Relaxed surfaces of Ni2MnGa (I4/mmm)

Miller indices refer to the conventional cell with roughly a = 3.9 Å, c = 6.4 Å. A slab's termination, or an adsorbate's site, needn't be the most stable one. Unless it was free, the lattice is the bulk crystal's, which may come from another functional.

A (112) slab (6 Ga, 6 Mn and 12 Ni atoms, net moment 28.4 μB), relaxed in r2SCAN:
24
Lattice="4.204 0 0 0 5.4871 0 0 0 24.674" pbc="T T F"
Mn 0.279 0 7.03
Ga 0.27 2.744 7.044
Ni 2.372 1.444 7.274
Ni 2.372 4.043 7.274
Ga 2.471 0 9.22
Ni 0.352 1.371 9.187
Ni 0.352 4.116 9.187
Mn 2.476 2.744 9.285
Mn 0.608 0 11.277
Ni 2.709 1.362 11.323
Ga 0.599 2.744 11.274
Ni 2.709 4.125 11.323
Ga 3.061 0 13.4
Ni 0.951 1.382 13.351
Mn 3.052 2.744 13.397
Ni 0.951 4.105 13.351
Mn 1.184 0 15.389
Ni 3.307 1.372 15.487
Ga 1.189 2.744 15.454
Ni 3.307 4.115 15.487
Ni 1.288 1.3 17.4
Ni 1.288 4.187 17.4
Ga 3.39 0 17.63
Mn 3.381 2.744 17.644

A (100) slab (6 Ga, 6 Mn and 12 Ni atoms, net moment 27.7 μB), relaxed in r2SCAN:
24
Lattice="3.88 0 0 0 6.3708 0 0 0 23.9799" pbc="T T F"
Mn 0 0 7.034
Ga 0 3.185 7.043
Ni 1.94 1.74 7.28
Ni 1.94 4.631 7.28
Ga 1.94 0 9.017
Ni 0 1.573 9.091
Ni 0 4.798 9.091
Mn 1.94 3.185 9.153
Mn 0 0 11.032
Ni 1.94 1.56 11.026
Ga 0 3.185 11.012
Ni 1.94 4.811 11.026
Mn 1.94 3.185 12.948
Ga 1.94 0 12.968
Ni 0 1.626 12.954
Ni 0 4.745 12.954
Mn 0 0 14.827
Ni 1.94 1.612 14.889
Ni 1.94 4.758 14.889
Ga 0 3.185 14.962
Ni 0 1.445 16.7
Ni 0 4.925 16.7
Ga 1.94 0 16.937
Mn 1.94 3.185 16.946

A (213) slab (16 Ga, 16 Mn and 32 Ni atoms, net moment 75.4 μB), relaxed in r2SCAN:
64
Lattice="4.204 0 0 -0.6232 16.9782 0 0 0 25.0293" pbc="T T F"
Mn -0.301 16.908 7.234
Ni 2.367 1.406 7.688
Ga 0.245 2.671 7.725
Ni -0.176 9.97 7.721
Ga 1.93 11.17 7.782
Ni 2.321 3.895 8.259
Ni -0.18 12.412 8.273
Mn 1.919 13.823 8.295
Mn 0.203 5.312 8.379
Ni 2.261 6.655 8.914
Ni -0.21 15.079 8.908
Ga 1.863 16.407 9.048
Ga 0.127 7.955 9.051
Ni 2.168 9.267 9.416
Ni 0.353 0.818 9.524
Mn 2.463 2.136 9.912
Mn 0.079 10.611 9.907
Ni 0.329 3.481 10.146
Ni 2.135 11.999 10.158
Ga 2.442 4.817 10.483
Ga 0.033 13.279 10.523
Ni 0.32 6.153 10.805
Ni 2.096 14.626 10.787
Mn 2.426 7.487 11.166
Mn 0.013 15.962 11.192
Ni 2.729 0.292 11.497
Ni 0.311 8.769 11.519
Ga 2.397 10.138 11.808
Ga 0.631 1.654 11.868
Ni 2.74 2.986 12.195
Ni 0.301 11.457 12.217
Mn 0.635 4.303 12.504
Mn 2.402 12.79 12.526
Ni 2.735 5.636 12.812
Ni 0.297 14.107 12.834
Ga 0.64 6.955 13.221
Ga 2.406 15.439 13.161
Ni 2.726 8.324 13.51
Ni 0.308 16.801 13.532
Mn 3.023 1.131 13.837
Mn 0.611 9.606 13.863
Ni 0.941 2.467 14.242
Ni 2.717 10.94 14.224
Ga 3.003 3.814 14.506
Ga 0.595 12.276 14.546
Ni 0.902 5.094 14.872
Ni 2.708 13.612 14.883
Mn 2.958 6.482 15.122
Mn 0.573 14.957 15.118
Ni 2.684 16.275 15.506
Ni 0.869 7.826 15.614
Ga 1.174 0.686 15.982
Ga 2.91 9.138 15.978
Ni 3.247 2.014 16.121
Ni 0.776 10.438 16.115
Mn 1.118 3.27 16.735
Mn 2.834 11.781 16.651
Ni 3.217 4.681 16.757
Ni 0.716 13.197 16.77
Ga 1.106 5.923 17.248
Ni 3.212 7.123 17.309
Ga 2.791 14.422 17.305
Ni 0.669 15.687 17.342
Mn 3.338 0.185 17.795

A (101) slab (4 Ga, 4 Mn and 8 Ni atoms, net moment 18.5 μB), relaxed in r2SCAN with the first 6 atoms held:
16
Lattice="3.88 0 0 -1.94 3.7297 0 0 0 26.7067" pbc="T T F"
Ga 0 0.702 11.282
Ni 1.94 2.063 12.111
Mn 0 3.423 12.939
Ni 0 1.054 13.768
Ga 1.94 2.414 14.596
Ni 1.94 0.045 15.424
Ni 1.94 1.378 7.396
Ga 0 2.748 7.921
Ni 0 0.334 8.732
Mn 1.94 1.734 9.659
Ni 0 3.086 10.469
Mn 0 1.382 16.224
Ni 1.94 2.747 17.071
Ga 1.94 0.316 18.023
Ni 0 1.618 18.615
Mn 1.94 2.863 19.575
